Relaxed structures: P21212 As2SO6(001) on P42/mnm MnF2(101)

1 cell of As2SO6(001) on 2 of MnF2(101), with [100] along [010]; the film is strained by +4.8% and +1.9% in the plane and −2.0% along its normal. The learned potential PET-MAD placed the film on the substrate, for up to three pairs of terminations. DFT then relaxed up to 6 Å on each side of the interface, with the rest of the substrate held and the rest of the film rigid, and the same atoms of each slab alone.

The strained slab of P21212 As2SO6(001) alone (16 As, 48 O and 8 S atoms), relaxed in r2SCAN+rVV10:
72
Lattice="4.8354 0 0 0 11.6967 0 0 0 30.24" pbc="T T F"
O 1.73 3.543 6.576
O 0.52 5.678 6.584
As 2.294 1.1 7.323
S 1.13 4.61 7.329
As 4.797 8.121 7.319
O 3.944 1.643 7.609
O 3.148 7.576 7.604
O 4.606 9.881 8.102
O 2.491 11.04 8.108
O 0.06 4.052 8.29
O 2.202 5.168 8.287
O 1.522 1.752 8.793
O 0.732 7.468 8.789
As 4.711 2.351 9.083
As 2.378 6.869 9.076
S 3.55 10.459 9.054
O 2.935 9.409 9.834
O 4.164 11.514 9.828
O 1.732 3.541 11.132
O 0.523 5.671 11.124
S 1.127 4.609 11.9
As 2.315 1.042 11.97
As 4.775 8.19 11.973
O 3.982 1.576 12.268
O 3.106 7.661 12.272
O 0.048 4.054 12.825
O 2.209 5.179 12.816
O 4.617 9.903 12.828
O 2.47 11.029 12.841
O 1.563 1.807 13.416
O 0.694 7.426 13.423
As 4.735 2.354 13.712
As 2.356 6.877 13.712
S 3.547 10.463 13.763
O 2.955 9.393 14.532
O 4.143 11.537 14.531
O 1.715 3.54 15.71
O 0.538 5.68 15.703
As 2.315 1.042 16.543
S 1.127 4.609 16.472
As 4.775 8.19 16.546
O 3.982 1.576 16.841
O 3.106 7.661 16.845
O 0.048 4.054 17.398
O 2.209 5.179 17.388
O 4.617 9.903 17.401
O 2.47 11.029 17.413
O 1.563 1.807 17.989
O 0.694 7.426 17.996
As 4.735 2.354 18.285
As 2.356 6.877 18.284
S 3.547 10.463 18.335
O 2.945 9.402 19.109
O 4.151 11.525 19.105
O 1.709 3.549 20.438
O 0.485 5.654 20.439
As 2.255 1.024 21.214
S 1.108 4.61 21.217
As 4.806 8.212 21.195
O 3.902 1.621 21.496
O 3.153 7.626 21.482
O 4.612 9.91 21.992
O 2.458 11.009 21.987
O 2.19 5.191 22.137
O 0.057 4.045 22.183
O 1.489 1.745 22.68
O 0.738 7.489 22.661
As 2.388 6.946 22.94
S 3.531 10.457 22.948
As 4.673 2.277 22.962
O 2.927 9.389 23.694
O 4.136 11.523 23.696
